Relaxed structures: I41/a SrMoO4(112) on Pbca ZnAs(100)

1 cell of SrMoO4(112) on 1 of ZnAs(100), with [11-1] along [010]; the film is strained by +2.1% and −1.2% in the plane and −0.1% along its normal. The learned potential PET-MAD placed the film on the substrate, for up to three pairs of terminations. DFT then relaxed up to 6 Å on each side of the interface, with the rest of the substrate held and the rest of the film rigid, and the same atoms of each slab alone.

The interface (32 As, 12 Mo, 48 O, 12 Sr and 32 Zn atoms), relaxed in r2SCAN+rVV10:
136
Lattice="7.2148 0 0 0 7.5307 0 0 0 56" pbc="T T F"
As 6.649 0.799 6.873
As 4.177 4.56 6.869
Zn 0.923 2.309 7.972
Zn 2.693 6.079 7.964
Zn 4.716 1.163 8.284
Zn 6.116 4.926 8.273
As 3.153 3.084 8.545
As 0.464 6.848 8.546
As 6.699 3.058 9.929
As 4.129 6.817 9.928
Zn 0.83 0.99 10.555
Zn 2.783 4.752 10.552
Zn 4.444 2.757 10.885
Zn 6.385 6.522 10.883
As 3.075 0.784 11.52
As 0.539 4.55 11.519
As 6.681 0.765 12.758
As 4.141 4.53 12.758
Zn 0.836 2.761 13.315
Zn 2.771 6.526 13.315
Zn 4.444 1.005 13.756
Zn 6.379 4.77 13.756
As 3.074 3.001 14.313
As 0.534 6.766 14.313
As 6.681 3.001 15.589
As 4.141 6.766 15.589
Zn 0.836 1.005 16.146
Zn 2.771 4.77 16.146
Zn 4.444 2.761 16.586
Zn 6.379 6.526 16.586
As 3.074 0.765 17.143
As 0.534 4.53 17.143
As 6.681 0.765 18.419
As 4.141 4.53 18.419
Zn 0.836 2.761 18.976
Zn 2.771 6.526 18.976
Zn 4.444 1.005 19.417
Zn 6.379 4.77 19.417
As 3.074 3.001 19.974
As 0.534 6.766 19.974
As 6.681 3.001 21.25
As 4.141 6.766 21.25
Zn 0.836 1.005 21.807
Zn 2.771 4.77 21.807
Zn 4.444 2.761 22.247
Zn 6.379 6.526 22.247
As 3.074 0.765 22.804
As 0.534 4.53 22.804
As 6.688 0.787 24.05
As 4.129 4.491 24.063
Zn 0.918 2.726 24.603
Zn 2.844 6.521 24.618
Zn 4.48 0.993 25.111
Zn 6.392 4.682 25.063
As 0.592 6.824 25.584
As 3.109 2.965 25.666
As 4.15 6.756 26.939
As 6.682 3.082 27.082
Zn 1.121 1.215 27.249
Zn 2.646 4.808 27.231
Zn 6.423 6.197 27.537
As 3.089 0.664 28.571
As 0.654 4.609 28.595
Zn 4.907 2.275 28.663
O 6.406 1.327 29.764
O 4.594 3.421 30.564
O 2.241 1.849 30.928
Mo 6.607 1.066 31.48
O 2.033 4.61 31.468
Sr 6.67 4.801 31.498
Sr 2.904 6.931 31.479
Mo 3.104 3.205 31.576
O 0.436 7.166 31.659
O 5.014 0.596 32.114
O 7.117 2.544 32.338
O 4.497 5.221 32.845
O 3.283 2.757 33.302
O 0.318 5.32 33.839
O 2.539 7.151 33.963
O 7.11 0.626 34.45
Mo 4.51 4.833 34.6
Sr 4.563 1.087 34.667
Sr 0.954 2.98 34.657
Mo 0.953 6.749 34.664
O 5.589 3.46 34.875
O 2.922 4.526 35.34
O 5.155 6.252 35.438
O 2.392 1.446 36.106
O 1.002 6.368 36.394
O 5.432 1.56 37.013
O 0.465 3.337 37.164
O 5.012 4.368 37.649
Mo 2.425 1.073 37.845
Sr 6.058 6.731 37.848
Mo 6.081 2.972 37.86
Sr 2.449 4.845 37.855
O 3.495 7.21 38.061
O 0.825 0.711 38.539
O 3.069 2.486 38.694
O 0.29 5.211 39.312
O 6.115 2.603 39.6
O 3.33 5.325 40.219
O 5.578 7.102 40.371
O 2.91 0.603 40.856
Sr 0.348 1.079 41.062
Sr 3.956 2.966 41.054
Mo 0.323 4.839 41.051
Mo 3.979 6.737 41.067
O 1.393 3.444 41.267
O 5.938 4.476 41.745
O 0.967 6.251 41.901
O 5.403 1.446 42.518
O 4.013 6.368 42.806
O 1.228 1.56 43.426
O 3.473 3.322 43.576
O 0.823 4.376 44.126
Mo 5.461 1.081 44.247
Mo 1.883 2.961 44.286
Sr 5.446 4.876 44.279
Sr 1.864 6.709 44.296
O 6.527 7.22 44.466
O 3.885 0.659 44.951
O 6.056 2.526 45.084
O 3.315 5.129 45.758
O 1.919 2.502 46
O 6.316 5.355 46.651
O 1.38 7.238 46.803
O 5.971 0.739 47.398
Sr 3.494 0.96 47.392
Sr 6.906 3.089 47.353
Mo 3.327 4.738 47.51
Mo 7 6.79 47.496
O 4.399 3.323 47.823
O 1.729 4.303 48.09
O 3.859 6.186 48.337
O 7.207 6.442 49.144

The strained slab of I41/a SrMoO4(112) alone (12 Mo, 48 O and 12 Sr atoms), relaxed in r2SCAN+rVV10:
72
Lattice="7.2148 0 0 0 7.5307 0 0 0 33.6" pbc="T T F"
O 6.443 1.381 7.118
O 2.555 1.649 7.935
O 4.701 3.514 8.182
O 2.03 4.503 8.457
Mo 6.643 1.045 8.77
Mo 3.102 3.088 8.768
Sr 6.734 4.749 8.9
Sr 2.931 6.871 8.864
O 0.462 7.099 8.88
O 5.046 0.591 9.453
O 0.102 2.488 9.617
O 4.504 5.325 10.265
O 3.117 2.694 10.518
O 0.361 5.303 11.173
O 2.543 7.161 11.305
O 7.117 0.607 11.786
Sr 4.565 1.118 11.961
Sr 0.981 2.952 11.98
Mo 4.541 4.875 11.981
Mo 0.965 6.744 12.01
O 5.603 3.465 12.154
O 2.947 4.514 12.681
O 5.186 6.286 12.839
O 2.413 1.449 13.45
O 1.023 6.371 13.739
O 5.453 1.563 14.358
O 0.486 3.34 14.509
O 5.033 4.371 14.994
Mo 2.446 1.076 15.19
Mo 6.102 2.975 15.205
Sr 2.47 4.848 15.2
Sr 6.079 6.734 15.193
O 3.516 7.213 15.406
O 0.846 0.714 15.884
O 3.09 2.489 16.039
O 0.311 5.214 16.657
O 6.136 2.606 16.945
O 3.351 5.328 17.564
O 5.599 7.105 17.715
O 2.931 0.606 18.201
Sr 0.369 1.082 18.407
Sr 3.977 2.969 18.399
Mo 0.344 4.842 18.396
Mo 4 6.74 18.411
O 1.414 3.447 18.612
O 5.959 4.479 19.09
O 0.988 6.254 19.245
O 5.424 1.449 19.863
O 4.034 6.371 20.151
O 1.249 1.563 20.77
O 3.494 3.325 20.921
O 0.843 4.379 21.471
Mo 5.482 1.084 21.592
Mo 1.904 2.964 21.631
Sr 5.467 4.88 21.623
Sr 1.885 6.712 21.64
O 6.548 7.223 21.811
O 3.906 0.662 22.296
O 6.077 2.529 22.429
O 3.336 5.132 23.103
O 1.94 2.505 23.345
O 6.337 5.359 23.995
O 1.401 7.241 24.148
O 5.992 0.742 24.743
Sr 3.515 0.963 24.736
Sr 6.927 3.092 24.698
Mo 7.021 6.793 24.841
Mo 3.348 4.741 24.855
O 4.42 3.326 25.168
O 1.75 4.306 25.435
O 3.88 6.189 25.682
O 0.013 6.445 26.489
